Relaxed point defects in CdSnSbP (Cc)

Each is one defect in a periodic cell, named by the atoms that it adds and removes. Nearby atoms may have rearranged, and its site needn't be the most stable one. Unless it was free, the lattice is the bulk crystal's, which may come from another functional.

One P vacancy (Cd12P11Sb12Sn12, charge -3), relaxed in r2SCAN+rVV10:
47
Lattice="-4.2936 -8.8109 6.0653 4.2936 -8.8109 -6.0653 8.9069 -4.4055 6.0772" pbc="T T T"
Sb 4.444 -9.811 -4.534
Sn 2.833 -5.308 -3.2
Sn 6.848 -9.738 -3.04
Cd 2.096 -10.147 -2.901
Sb 2.315 -7.655 -1.563
Sb 6.757 -12.076 -1.463
P 2.249 -12.248 -1.429
Cd 4.345 -11.928 0.013
Sn 4.655 -7.845 -0.024
Sn 0.337 -3.383 -0.032
Sn 9.116 -12.149 0.101
Sn 0.584 -13.339 0.453
Sb 0.165 -10.39 1.117
P 4.52 -9.841 1.536
P 0.249 -5.471 1.469
Sb 4.607 -5.442 1.462
P 8.984 -14.224 1.566
Sb 9.066 -9.814 1.641
Sb 4.503 -14.23 1.661
Cd 1.867 -14.448 2.861
Sn 2.339 -9.726 2.923
Cd 6.623 -10.114 2.989
Sn -1.759 -5.314 3.023
Sn 6.938 -5.347 3.033
Sn 6.926 -14.237 3.121
Cd 2.297 -5.636 3.057
Cd 6.653 -18.665 3.216
Sb 2.479 -12.109 4.432
Sb -1.83 -7.775 4.401
P 2.388 -16.469 4.485
P -1.943 -12.147 4.525
Sb 6.849 -7.715 4.547
P 6.789 -12.129 4.58
P 2.445 -7.709 4.562
Sb 7.124 -16.43 4.876
Cd 8.991 -20.679 5.894
Cd 4.52 -16.356 5.964
Cd 0.154 -11.826 6.004
Sn 4.739 -12.176 6.104
Cd 8.881 -12.004 6.059
Sn 0.422 -7.715 6.112
Cd 4.509 -7.476 6.103
P 4.667 -14.275 7.565
P 0.348 -9.793 7.608
Sb 4.718 -9.823 7.668
Cd 6.856 -14.591 8.933
P 2.514 -12.098 10.612

One P vacancy (Cd12P11Sb12Sn12, charge -1), relaxed in r2SCAN+rVV10:
47
Lattice="-4.2936 -8.8109 6.0653 4.2936 -8.8109 -6.0653 8.9069 -4.4055 6.0772" pbc="T T T"
Sb 4.438 -9.715 -4.589
Sn 2.996 -5.324 -3.082
Sn 6.786 -9.798 -3.035
P 2.301 -12.103 -1.61
Sb 6.753 -12.137 -1.494
Sb 2.303 -7.633 -1.514
P 6.704 -7.853 -1.404
Cd 0.114 -16.11 -0.135
Cd 4.335 -11.873 -0.073
Sn 0.403 -12.843 0.014
Sn 4.605 -7.878 0.044
Sn 0.282 -3.342 -0.024
Sn 9.101 -12.144 0.075
Sb 0.214 -10.203 1.311
P 0.228 -5.437 1.444
Sb 4.554 -14.257 1.491
P 8.929 -14.257 1.489
Sb 4.607 -5.463 1.494
P 4.6 -9.904 1.562
Sb 9.255 -9.894 1.729
Cd 10.985 -14.396 3.049
Cd 6.728 -10.098 3.023
Sn 2.47 -9.816 2.971
Cd 2.263 -5.688 3.023
Sn -1.773 -5.298 2.97
Sn 6.951 -5.331 3.05
Cd 6.604 -18.827 3.089
Sn 6.924 -14.226 3.073
Cd 2.452 -14.531 3.319
Sb -1.886 -7.716 4.396
P -2.024 -12.142 4.511
P 2.401 -7.774 4.515
Sb 6.824 -7.704 4.534
P 6.812 -12.16 4.561
Sb 2.369 -12.074 4.625
Sb 6.903 -16.531 4.662
Cd 4.467 -7.523 6.046
Sn 4.779 -12.217 6.085
Cd 8.882 -12.014 6.104
Cd -0.052 -11.864 6.08
Sn 0.377 -7.82 6.056
Cd 4.511 -16.452 6.154
P 4.673 -14.277 7.564
Sb 4.699 -9.869 7.619
P 0.263 -9.836 7.6
Cd 6.814 -14.556 8.996
P 2.542 -12.1 10.651

One P vacancy (Cd12P11Sb12Sn12, charge -2, atomic moments summing to 0.5 μB), relaxed in r2SCAN+rVV10:
47
Lattice="-4.2936 -8.8109 6.0653 4.2936 -8.8109 -6.0653 8.9069 -4.4055 6.0772" pbc="T T T"
Sb 4.449 -9.791 -4.528
Sn 2.912 -5.319 -3.121
Sn 6.836 -9.747 -3.02
P 2.318 -12.165 -1.525
Sb 6.775 -12.098 -1.473
Sb 2.307 -7.638 -1.521
Cd 0.123 -16.26 -0.134
Cd 4.374 -11.946 0.003
Sn 4.653 -7.86 -0.009
Sn 0.309 -3.37 -0.024
Sn 9.122 -12.155 0.096
Sn 0.544 -13.018 0.237
Sb 0.217 -10.241 1.278
P 8.961 -14.252 1.53
P 4.567 -9.874 1.535
P 0.233 -5.456 1.465
Sb 4.614 -5.455 1.474
Sb 4.495 -14.274 1.635
Sb 9.156 -9.847 1.676
Cd 1.872 -14.454 2.871
Cd 6.672 -10.118 2.999
Sn 2.442 -9.769 2.975
Cd 2.283 -5.648 3.035
Sn -1.782 -5.305 2.991
Sn 6.949 -5.337 3.045
Cd 10.986 -14.461 3.13
Sn 6.935 -14.256 3.117
Cd 6.634 -18.75 3.156
Sb -1.85 -7.736 4.411
P 2.387 -16.483 4.505
P -1.976 -12.14 4.534
Sb 2.419 -12.135 4.484
P 2.426 -7.726 4.538
Sb 6.844 -7.714 4.533
P 6.798 -12.154 4.568
Sb 7.026 -16.518 4.8
Cd 4.482 -16.398 6.037
Cd 0.076 -11.845 6.037
Sn 4.747 -12.218 6.076
Cd 8.872 -12.003 6.085
Sn 0.41 -7.76 6.098
Cd 4.497 -7.503 6.067
P 4.673 -14.286 7.564
Sb 4.699 -9.859 7.625
P 0.312 -9.818 7.604
Cd 6.826 -14.57 8.984
P 2.547 -12.096 10.646

One P vacancy (Cd12P11Sb12Sn12, charge -4, atomic moments summing to 0.5 μB), relaxed in r2SCAN+rVV10:
47
Lattice="-4.2936 -8.8109 6.0653 4.2936 -8.8109 -6.0653 8.9069 -4.4055 6.0772" pbc="T T T"
Sb 4.458 -9.827 -4.542
Sn 2.878 -5.325 -3.237
Sn 6.858 -9.777 -3.044
Cd 2.117 -10.146 -2.892
Sb 2.287 -7.626 -1.585
Sb 6.759 -12.105 -1.456
P 2.196 -12.256 -1.429
Cd 0.11 -16.16 0.007
Cd 4.306 -11.923 -0.017
Sn 4.635 -7.845 -0.049
Sn 0.362 -3.375 -0.037
Sn 9.135 -12.156 0.091
Sn 0.512 -13.305 0.533
Sb 0.184 -10.214 1.121
Sb 4.609 -5.44 1.447
P 4.51 -9.839 1.518
P 0.235 -5.446 1.473
Sb 4.491 -14.227 1.643
P 8.994 -14.223 1.568
Sb 9.08 -9.835 1.653
Cd 1.853 -14.592 2.813
Sn 2.341 -9.712 2.92
Cd 6.613 -10.1 2.975
Cd 2.294 -5.653 3.04
Sn -1.77 -5.328 3.039
Sn 6.94 -5.326 3.041
Sn 6.919 -14.237 3.109
Cd 6.672 -18.681 3.244
Sb 2.457 -12.155 4.363
Sb -1.878 -7.786 4.431
P 2.413 -16.527 4.511
P -1.934 -12.154 4.491
Sb 6.861 -7.705 4.544
P 6.771 -12.117 4.556
P 2.451 -7.711 4.573
Sb 7.142 -16.42 4.875
Cd 4.553 -16.379 5.983
Cd 0.157 -11.823 5.972
Sn 4.712 -12.191 6.066
Cd 8.855 -11.979 6.084
Sn 0.404 -7.722 6.1
Cd 4.521 -7.48 6.111
P 4.665 -14.274 7.56
P 0.367 -9.805 7.608
Sb 4.714 -9.845 7.656
Cd 6.879 -14.557 8.921
P 2.574 -12.105 10.657

One Sb vacancy (Cd12P12Sb11Sn12, charge -3), relaxed in r2SCAN+rVV10:
47
Lattice="-4.2936 -8.8109 6.0653 4.2936 -8.8109 -6.0653 8.9069 -4.4055 6.0772" pbc="T T T"
Sb 4.526 -9.674 -4.516
Sn 6.891 -9.732 -2.96
Sn 2.233 -5.995 -2.429
P 2.278 -3.462 -1.554
P 2.407 -12.222 -1.546
Sb 6.78 -12.153 -1.531
Cd 0.443 -7.306 -0.475
Sn 4.315 -7.962 -0.305
Cd 4.441 -11.902 0.03
Sn 0.326 -3.284 0.031
Cd 0.024 -16.028 0.073
Sn 9.116 -12.118 0.053
Sn 0.423 -12.253 0.169
Sb 0.272 -9.628 1.302
Sb 4.649 -5.593 1.351
P 0.269 -5.445 1.374
P 8.952 -14.216 1.53
P 4.612 -9.836 1.526
Sb 4.535 -14.293 1.569
Sb 9.089 -9.842 1.663
P -0.11 -14.161 1.805
Cd 11.059 -14.776 2.854
Cd -2.009 -10.163 2.947
Cd 2.334 -5.679 2.934
Cd 2.091 -14.6 3.035
Cd 6.659 -10.204 2.979
Sn 2.545 -9.795 2.974
Sn -1.721 -5.401 2.968
Sn 6.924 -5.381 3.008
Cd 6.68 -18.891 3.08
Sn 6.914 -14.232 3.1
Sb 2.419 -12.142 4.525
Sb 6.887 -7.752 4.523
Sb -1.963 -7.744 4.54
P 2.445 -7.733 4.519
P 6.898 -12.19 4.594
P 2.414 -16.572 4.659
Sb 6.936 -16.549 4.661
Cd 4.523 -7.481 6.03
Cd 4.513 -16.336 6.109
Sn 4.807 -12.215 6.051
Cd 0.02 -11.937 6.063
Sn 0.414 -7.805 6.068
P 4.727 -14.238 7.603
P 0.313 -9.865 7.582
Sb 4.749 -9.86 7.592
P 2.58 -12.161 10.653

One Sb vacancy (Cd12P12Sb11Sn12, charge +1), relaxed in r2SCAN+rVV10:
47
Lattice="-4.2936 -8.8109 6.0653 4.2936 -8.8109 -6.0653 8.9069 -4.4055 6.0772" pbc="T T T"
Sb 4.513 -9.827 -4.509
Sn 6.893 -9.786 -2.986
Sn 2.59 -5.652 -2.713
Sb 6.789 -12.153 -1.501
P 2.348 -12.236 -1.444
Sn 4.446 -7.642 -0.301
Cd -0.004 -16.265 0.008
Sn 9.14 -12.209 0.039
Cd 4.446 -11.835 0.004
Sn 0.307 -3.381 -0.005
Sn 0.271 -12.271 0.055
P 4.525 -9.686 1.348
P 8.984 -14.262 1.546
Sb 4.647 -14.227 1.494
Sb 0.259 -9.868 1.481
P 0.236 -5.437 1.5
Sb 4.617 -5.433 1.453
P 0.189 -14.295 1.625
Sb 9.186 -9.938 1.658
Cd 6.632 -10.017 2.832
Cd 11.034 -14.861 2.871
Cd 6.675 -18.94 3.041
Cd 2.336 -14.571 3.016
Cd -2.105 -10.177 2.997
Sn 2.615 -9.77 3.013
Cd 2.319 -5.706 3.015
Sn -1.827 -5.445 3.035
Sn 6.966 -5.393 3.017
Sn 6.954 -14.219 3.076
P 6.792 -12.083 4.439
Sb 2.44 -12.147 4.507
P 2.461 -7.746 4.538
Sb 6.865 -7.748 4.518
P 2.432 -16.586 4.601
Sb 6.833 -16.58 4.597
P -1.923 -12.212 4.574
Sb -1.942 -7.801 4.557
Sn 4.786 -12.204 6.046
Cd 4.52 -7.485 6.039
Cd 4.486 -16.325 6.145
Cd 0.121 -11.836 6.095
Sn 0.431 -7.787 6.068
Cd 8.619 -11.904 6.179
P 4.728 -14.245 7.588
Sb 4.723 -9.857 7.577
P 0.325 -9.803 7.601
P 2.563 -12.178 10.619

One Sb vacancy (Cd12P12Sb11Sn12, charge -1), relaxed in r2SCAN+rVV10:
47
Lattice="-4.2936 -8.8109 6.0653 4.2936 -8.8109 -6.0653 8.9069 -4.4055 6.0772" pbc="T T T"
Sb 4.532 -9.777 -4.518
Sn 6.896 -9.739 -2.972
Sn 2.476 -5.758 -2.721
P 2.387 -12.164 -1.451
Sb 6.777 -12.149 -1.537
P 6.608 -7.755 -1.452
Sn 4.233 -7.993 -0.319
Sn 0.296 -12.256 0.033
Sn 9.115 -12.114 0.027
Sn 0.332 -3.319 -0.033
Cd 4.482 -11.878 0.073
Sb 4.622 -5.601 1.29
Sb 4.612 -14.284 1.538
P 8.999 -14.191 1.528
Sb 0.325 -9.874 1.516
P 4.684 -9.813 1.53
P 0.268 -5.38 1.491
P 0.12 -14.221 1.598
Sb 9.149 -9.799 1.576
Cd 11.056 -14.749 2.895
Cd 6.674 -18.914 3.046
Cd 2.229 -14.57 3.019
Cd -2.108 -10.132 2.979
Cd 6.76 -10.119 2.966
Cd 2.399 -5.693 2.965
Sn -1.785 -5.377 3.035
Sn 6.891 -5.388 2.964
Sn 6.968 -14.231 3.07
Sn 2.696 -9.821 3.055
P -1.959 -12.192 4.493
P 6.853 -12.156 4.54
Sb -1.925 -7.746 4.534
P 2.476 -7.739 4.528
Sb 6.881 -7.73 4.513
Sb 6.825 -16.555 4.611
Sb 2.436 -12.156 4.562
Cd 4.541 -7.444 6.038
Cd 8.905 -20.611 6.069
Cd 4.384 -16.3 6.081
Sn 4.798 -12.199 6.074
Cd 0.042 -11.914 6.082
Sn 0.445 -7.814 6.067
Cd 8.73 -11.915 6.228
P 4.709 -14.236 7.583
P 0.316 -9.855 7.58
Sb 4.745 -9.824 7.591
P 2.549 -12.175 10.602

One Sb vacancy (Cd12P12Sb11Sn12, charge -2, atomic moments summing to 0.5 μB), relaxed in r2SCAN+rVV10:
47
Lattice="-4.2936 -8.8109 6.0653 4.2936 -8.8109 -6.0653 8.9069 -4.4055 6.0772" pbc="T T T"
Sb 4.499 -9.733 -4.449
Sn 6.909 -9.744 -2.956
Sn 2.191 -5.84 -2.496
Sb 6.774 -12.156 -1.52
P 2.363 -12.248 -1.449
Cd 0.38 -7.302 -0.414
Sn 4.32 -7.979 -0.331
Sn 9.121 -12.132 0.04
Sn 0.323 -3.277 0.03
Cd -0.008 -16.137 0.079
Cd 4.447 -11.895 0.059
Sn 0.313 -12.276 0.16
Sb 0.297 -9.68 1.32
Sb 4.646 -5.609 1.33
P 0.286 -5.421 1.411
P 8.976 -14.218 1.531
P 4.624 -9.819 1.521
Sb 4.561 -14.297 1.562
Sb 9.068 -9.815 1.591
P -0.069 -14.229 1.787
Cd 11.015 -14.807 2.934
Cd -2.024 -10.116 2.94
Cd 6.68 -18.916 3.049
Cd 2.139 -14.588 3.04
Cd 6.674 -10.175 2.973
Sn 2.579 -9.801 2.989
Cd 2.366 -5.679 2.95
Sn -1.738 -5.413 2.993
Sn 6.924 -5.389 2.986
Sn 6.937 -14.223 3.082
P -1.999 -12.195 4.511
Sb 2.445 -12.143 4.534
P 2.454 -7.736 4.516
Sb 6.896 -7.744 4.518
P 2.41 -16.572 4.642
Sb 6.891 -16.563 4.615
P 6.915 -12.173 4.57
Sb -1.961 -7.752 4.56
Cd 4.531 -7.47 6.02
Cd 4.495 -16.292 6.086
Sn 4.833 -12.195 6.053
Cd 0.049 -11.949 6.07
Sn 0.428 -7.813 6.066
P 4.733 -14.221 7.589
P 0.315 -9.872 7.571
Sb 4.757 -9.843 7.588
P 2.571 -12.172 10.628

One Cd vacancy (Cd11P12Sb12Sn12, charge -2), relaxed in r2SCAN+rVV10:
47
Lattice="-4.2936 -8.8109 6.0653 4.2936 -8.8109 -6.0653 8.9069 -4.4055 6.0772" pbc="T T T"
Sb 4.604 -9.624 -4.882
Cd 2.313 -10.061 -3.201
Sn 6.789 -9.812 -3.086
Sn 2.553 -5.33 -3.104
P 2.34 -12.095 -1.579
Sb 2.375 -7.712 -1.597
Sb 6.78 -12.138 -1.518
Sn 9.208 -12.227 -0.054
Sn 0.337 -12.234 0.033
Cd 4.389 -11.948 -0.024
Sn 4.708 -7.829 -0.024
Cd 0.047 -7.519 -0.023
Sn 0.299 -3.403 0.06
P 0.17 -14.429 1.301
Sb 4.611 -14.324 1.511
P 9.023 -14.258 1.486
P 4.584 -9.874 1.5
Sb 9.038 -9.893 1.51
P 0.152 -5.48 1.537
Sb 4.597 -5.488 1.514
Sb 0.148 -9.859 1.578
Cd 2.155 -14.531 2.928
Sn 6.984 -14.215 3.023
Cd 6.669 -10.133 3.015
Sn 2.545 -9.797 3.042
Cd 2.229 -5.717 3.036
Cd 6.701 -19.067 3.119
Sn 6.951 -5.363 3.071
Cd -2.192 -9.922 3.225
Sn -1.834 -5.505 3.191
P 2.451 -16.565 4.514
Sb 6.901 -16.576 4.53
Sb 2.461 -12.179 4.527
P -1.984 -12.149 4.548
Sb 6.862 -7.762 4.543
P 6.85 -12.181 4.555
P 2.389 -7.773 4.575
Sb -2.335 -7.703 5.008
Cd 4.528 -16.323 6.041
Sn 4.811 -12.233 6.098
Cd 0.093 -11.903 6.056
Sn 0.306 -7.896 6.068
Cd 4.493 -7.535 6.065
P 4.712 -14.281 7.606
P 0.339 -9.897 7.649
Sb 4.739 -9.884 7.633
P 2.78 -12.242 10.758

One Cd vacancy (Cd11P12Sb12Sn12, charge -1, atomic moments summing to 0.5 μB), relaxed in r2SCAN+rVV10:
47
Lattice="-4.2936 -8.8109 6.0653 4.2936 -8.8109 -6.0653 8.9069 -4.4055 6.0772" pbc="T T T"
Sb 4.609 -9.617 -4.879
Cd 2.272 -10.047 -3.188
Sn 6.818 -9.79 -3.087
Sn 2.552 -5.342 -3.116
P 2.352 -12.102 -1.565
Sb 2.385 -7.71 -1.582
Sb 6.763 -12.142 -1.528
Sn 9.2 -12.206 -0.07
Sn 0.326 -12.226 0.035
Cd 4.394 -11.941 -0.009
Sn 4.722 -7.831 -0.021
Cd 0.046 -7.512 -0.015
Sn 0.293 -3.411 0.021
P 0.172 -14.431 1.295
Sb 4.612 -14.321 1.517
P 9.013 -14.25 1.477
P 4.588 -9.871 1.504
Sb 9.032 -9.888 1.515
Sb 4.597 -5.485 1.509
Sb 0.148 -9.849 1.58
P 0.154 -5.468 1.561
Cd 2.149 -14.528 2.927
Sn 6.983 -14.212 3.025
Cd 6.666 -10.149 3.01
Sn 2.547 -9.804 3.036
Cd 2.244 -5.723 3.039
Cd 6.71 -19.065 3.132
Sn 6.947 -5.36 3.06
Cd -2.19 -9.938 3.224
Sn -1.874 -5.486 3.166
P 2.462 -16.556 4.516
Sb 6.896 -16.575 4.534
P -1.971 -12.167 4.545
Sb 2.456 -12.181 4.522
Sb 6.85 -7.768 4.533
P 6.859 -12.181 4.559
P 2.395 -7.785 4.576
Sb -2.347 -7.741 5.038
Cd 4.531 -16.32 6.05
Sn 4.809 -12.248 6.078
Cd 0.098 -11.898 6.055
Sn 0.313 -7.89 6.071
Cd 4.49 -7.517 6.055
P 4.716 -14.281 7.611
Sb 4.724 -9.897 7.614
P 0.358 -9.899 7.654
P 2.8 -12.258 10.775

One Sn vacancy (Cd12P12Sb12Sn11, charge -4), loosely relaxed in r2SCAN+rVV10:
47
Lattice="-4.2936 -8.8109 6.0653 4.2936 -8.8109 -6.0653 8.9069 -4.4055 6.0772" pbc="T T T"
Sb 4.434 -9.837 -4.497
Sn 6.83 -9.777 -3.014
Cd 2.077 -9.845 -2.826
Sb 2.42 -7.181 -1.992
P 2.256 -3.574 -1.689
P 2.335 -12.103 -1.561
Sb 6.778 -12.168 -1.528
Sn 4.502 -7.929 -0.157
Cd 0.235 -7.524 -0.243
Cd 4.404 -11.935 -0.017
Sn 0.417 -3.314 -0.047
Cd 0.024 -16.179 0.104
Sn 0.382 -12.371 0.105
Sn 9.072 -12.113 0.146
Sb 0.227 -9.852 1.431
Sb 4.646 -5.519 1.382
P 0.221 -5.443 1.403
P 8.978 -14.282 1.529
P 4.637 -9.884 1.527
Sb 4.552 -14.302 1.566
P -0.074 -14.226 1.723
Sb 9.439 -9.97 1.913
Cd 6.821 -10.1 2.893
Cd 2.302 -5.7 2.932
Cd 2.091 -14.611 3.001
Sn 2.566 -9.834 3.013
Sn -1.773 -5.34 2.992
Cd 6.648 -18.912 3.104
Sn 6.948 -14.234 3.071
Cd -2.089 -10.2 3.091
Sn 6.911 -5.378 3.064
P 6.85 -12.155 4.543
P 2.435 -7.755 4.519
Sb -1.966 -7.707 4.522
P 2.466 -16.607 4.648
Sb 2.426 -12.179 4.558
Sb 6.884 -7.752 4.563
Sb 6.866 -16.554 4.67
Cd -0.086 -11.889 5.936
Sn 4.812 -12.291 6.079
Sn 0.395 -7.823 6.066
Cd 4.513 -7.52 6.051
Cd 4.491 -16.563 6.296
P 4.696 -14.312 7.631
P 0.297 -9.89 7.571
Sb 4.715 -9.91 7.599
P 2.532 -12.169 10.694

One Sn vacancy (Cd12P12Sb12Sn11, charge -3, atomic moments summing to 0.5 μB), relaxed in r2SCAN+rVV10:
47
Lattice="-4.2936 -8.8109 6.0653 4.2936 -8.8109 -6.0653 8.9069 -4.4055 6.0772" pbc="T T T"
Sb 4.47 -9.828 -4.523
Sn 6.843 -9.769 -3.004
Cd 2.098 -9.919 -2.934
Sb 2.307 -7.178 -2.01
P 2.346 -12.109 -1.556
P 2.304 -3.621 -1.607
Sb 6.773 -12.162 -1.532
Sn 4.507 -7.827 -0.161
Cd 0.153 -7.506 -0.211
Cd 4.413 -11.92 -0.015
Sn 0.395 -3.365 -0.016
Cd 0.027 -16.165 0.089
Sn 0.382 -12.364 0.092
Sn 9.067 -12.12 0.125
Sb 0.245 -9.861 1.431
P 0.209 -5.467 1.447
Sb 4.658 -5.483 1.436
P 8.965 -14.273 1.529
P 4.61 -9.837 1.482
Sb 4.563 -14.293 1.555
P -0.053 -14.216 1.711
Sb 9.411 -9.985 1.889
Cd 6.789 -10.102 2.861
Cd 2.117 -14.604 2.979
Sn 2.578 -9.823 3.018
Cd 2.3 -5.705 2.956
Sn -1.801 -5.366 3.006
Cd 6.644 -18.917 3.109
Sn 6.938 -14.236 3.077
Cd -2.07 -10.26 3.062
Sn 6.937 -5.381 3.088
Sb 2.435 -12.184 4.547
P 6.822 -12.144 4.528
Sb -1.964 -7.754 4.52
P 2.446 -7.754 4.53
P 2.467 -16.586 4.642
Sb 6.89 -7.77 4.562
Sb 6.868 -16.56 4.67
Cd -0.027 -11.889 5.987
Sn 4.805 -12.284 6.084
Sn 0.4 -7.818 6.063
Cd 4.525 -7.523 6.052
Cd 4.497 -16.531 6.281
P 4.71 -14.314 7.644
P 0.304 -9.869 7.581
Sb 4.702 -9.904 7.603
P 2.539 -12.167 10.699

One interstitial P atom (Cd12P13Sb12Sn12, charge +1), relaxed in r2SCAN+rVV10:
49
Lattice="-4.2936 -8.8109 6.0653 4.2936 -8.8109 -6.0653 8.9069 -4.4055 6.0772" pbc="T T T"
Sb 4.52 -9.831 -4.541
Sn 6.875 -9.84 -3.008
Sn 2.671 -5.396 -2.878
P 2.23 -12.186 -1.571
Sb 6.732 -12.157 -1.458
Sb 2.37 -7.779 -1.504
P 6.643 -7.811 -1.524
Cd 4.285 -12.024 -0.105
Cd 0.016 -16.265 -0.007
Sn 0.251 -12.228 0.022
Sn 9.059 -12.232 0.112
Sn 4.686 -7.861 0.098
Sn 0.461 -3.386 0.063
Sb 9.582 -9.669 1.254
P 9.05 -14.377 1.417
P 4.182 -9.972 1.401
Sb 0.026 -9.819 1.416
P 0.298 -14.251 1.537
Sb 4.672 -14.278 1.539
P 0.206 -5.427 1.53
Sb 4.596 -5.483 1.589
P 7.499 -8.563 2.112
Cd 6.138 -10.57 2.81
Cd 2.338 -14.57 3.028
Cd 11.059 -14.539 3.001
Sn 7.049 -14.321 3.036
Sn 2.283 -9.832 3.034
Sn -1.864 -5.413 3.016
Cd 6.646 -18.813 3.073
Cd 2.237 -5.721 3.077
Sn 6.959 -5.146 3.083
Sb 7.109 -7.61 4.446
Sb 2.444 -12.184 4.531
P 6.88 -12.2 4.5
Sb -1.937 -7.751 4.548
P 2.392 -7.8 4.528
P 6.797 -20.82 4.642
P -1.84 -12.116 4.584
Sb 6.71 -16.538 4.702
Cd 4.552 -7.588 5.872
Cd 4.252 -15.888 6.027
Sn 4.817 -12.085 6.02
Cd 8.924 -11.798 6.009
Cd 0.186 -11.923 6.139
Sn 0.4 -7.811 6.103
P 4.689 -14.011 7.63
P 0.315 -9.851 7.603
Sb 4.701 -9.789 7.576
Cd 6.712 -14.528 9.117

One interstitial P atom (Cd12P13Sb12Sn12, charge -1), loosely relaxed in r2SCAN+rVV10:
49
Lattice="-4.2936 -8.8109 6.0653 4.2936 -8.8109 -6.0653 8.9069 -4.4055 6.0772" pbc="T T T"
Sb 4.597 -9.839 -4.565
Cd 2.253 -10.18 -3.04
Sn 6.958 -9.812 -3.031
Sn 2.523 -5.487 -3.001
Sb 6.782 -12.117 -1.471
Sb 2.371 -7.829 -1.486
P 2.394 -12.167 -1.436
P 2.545 -3.635 -1.254
Sn 0.286 -12.201 -0.011
Sn 4.755 -7.767 -0.01
Cd 0.023 -7.428 0.034
Sn 9.089 -12.113 0.132
Cd 4.451 -11.855 0.064
Sn 0.374 -3.431 0.061
Sb 4.712 -14.313 1.4
Sb 9.149 -9.648 1.441
P 0.254 -14.261 1.5
Sb 0.17 -9.849 1.506
P 4.654 -9.782 1.523
P 9.027 -14.1 1.646
Sb 4.715 -5.479 1.596
P 0.228 -5.419 1.603
Cd 2.383 -14.487 2.922
Cd 6.815 -9.993 2.917
Sn 2.569 -9.733 2.994
Cd 2.324 -5.681 3.039
Sn -1.896 -5.272 2.981
Sn 6.936 -14.177 3.103
Cd -1.987 -10.608 3.136
Sn 6.863 -5.818 3.356
Sb -2.432 -7.86 3.925
Sb 6.919 -16.663 4.398
P 2.464 -16.528 4.482
Sb 2.59 -12.1 4.476
P 6.979 -12.029 4.461
P 2.323 -7.736 4.535
P 6.778 -3.588 4.671
Sb 6.734 -8.04 4.958
Cd 4.588 -16.113 5.838
Sn 4.961 -11.552 5.883
Sn 0.093 -7.839 5.867
Cd 8.916 -20.685 6.015
Cd 4.228 -7.094 6.054
Cd 0.386 -11.87 6.199
P 0.405 -9.76 7.605
Sb 4.59 -9.344 7.65
P 4.657 -14.774 8.001
P 4.568 -12.592 8.085
Cd 2.436 -10.584 8.98

One interstitial P atom (Cd12P13Sb12Sn12, charge -3), loosely relaxed in r2SCAN+rVV10:
49
Lattice="-4.2936 -8.8109 6.0653 4.2936 -8.8109 -6.0653 8.9069 -4.4055 6.0772" pbc="T T T"
Sb 4.428 -9.847 -4.581
Sn 6.803 -9.787 -3.013
Sn 2.406 -5.352 -3.02
Sb 6.814 -12.162 -1.544
Sb 2.393 -7.719 -1.53
P 2.199 -3.32 -1.504
P 2.307 -12.119 -1.435
Sn 0.181 -12.247 0.003
Cd 4.452 -12.002 0.002
Sn 0.118 -3.435 -0.011
Cd -0.013 -16.157 0.132
Sn 9.162 -11.956 0.05
Sn 4.718 -7.696 0.066
P 9.01 -14.108 1.433
P 4.449 -9.838 1.397
Sb 0.118 -9.833 1.493
Sb 9.015 -9.532 1.456
Sb 4.777 -14.309 1.618
P -0.011 -5.438 1.556
P 0.28 -14.157 1.7
Sb 4.353 -5.498 1.779
Cd 6.6 -10.108 2.672
Cd 10.985 -14.521 3.028
Cd 2.401 -14.454 3.115
Sn 2.486 -9.943 3.058
Cd 1.953 -5.829 3.085
Sn -2.004 -5.345 3.129
Sn 7.184 -14.424 3.264
Sn 6.533 -5.298 3.782
Sb 7.058 -17.416 4.236
P 7.114 -12.014 4.184
Sb 6.714 -8.058 4.525
P 2.496 -16.566 4.59
P 2.379 -7.846 4.56
Sb -2.009 -7.732 4.61
P 6.878 -20.137 4.693
Sb 2.549 -12.198 4.813
Cd 4.892 -16.216 5.63
Sn 5.26 -11.831 5.868
Cd 8.916 -11.844 6.006
Cd -0.074 -11.999 6.118
Sn 0.382 -7.829 6.123
Cd 4.481 -7.38 6.056
P 5.142 -14.093 7.062
P 3.007 -13.82 7.4
P 0.26 -9.882 7.602
Sb 4.525 -9.696 7.719
Cd 2.376 -11.403 8.17
Cd 6.654 -14.486 9.096

One interstitial P atom (Cd12P13Sb12Sn12, charge +2, atomic moments summing to 0.5 μB), relaxed in r2SCAN+rVV10:
49
Lattice="-4.2936 -8.8109 6.0653 4.2936 -8.8109 -6.0653 8.9069 -4.4055 6.0772" pbc="T T T"
Sb 4.507 -9.834 -4.565
Sn 6.864 -9.836 -3.036
Sn 2.696 -5.388 -2.865
P 2.239 -12.176 -1.562
Sb 6.691 -12.161 -1.503
Sb 2.359 -7.783 -1.506
P 6.666 -7.823 -1.522
Cd 4.283 -11.993 -0.082
Cd 0.029 -16.268 -0.011
Sn 0.275 -12.214 0.043
Sn 9.017 -12.242 0.029
Sn 0.463 -3.395 0.047
Sn 4.694 -7.825 0.075
Sb 9.514 -9.703 1.338
P 4.223 -9.933 1.408
Sb 0.065 -9.811 1.444
P 0.294 -14.254 1.53
Sb 4.64 -14.277 1.526
P 9.035 -14.318 1.465
P 0.206 -5.421 1.528
Sb 4.588 -5.46 1.576
P 7.437 -8.54 2.077
Cd 6.153 -10.616 2.835
Cd 6.649 -18.846 3.043
Cd 2.325 -14.586 3.032
Cd 11.074 -14.537 3.006
Sn 6.994 -14.322 3.04
Sn -1.851 -5.401 3.024
Sn 2.322 -9.836 3.058
Cd 2.232 -5.747 3.054
Sn 6.941 -5.158 3.07
Sb 7.094 -7.638 4.439
Sb 2.451 -12.199 4.533
P 6.886 -12.235 4.536
P 2.406 -7.793 4.536
Sb -1.938 -7.745 4.533
P 6.807 -20.829 4.638
P -1.829 -12.11 4.58
Sb 6.749 -16.588 4.699
Cd 4.522 -7.542 5.925
Cd 4.3 -15.904 6.01
Sn 4.81 -12.09 6.035
Cd 8.932 -11.801 6.028
Cd 0.194 -11.893 6.13
Sn 0.396 -7.805 6.086
P 4.693 -14.034 7.639
P 0.315 -9.836 7.594
Sb 4.719 -9.78 7.579
Cd 6.724 -14.525 9.113
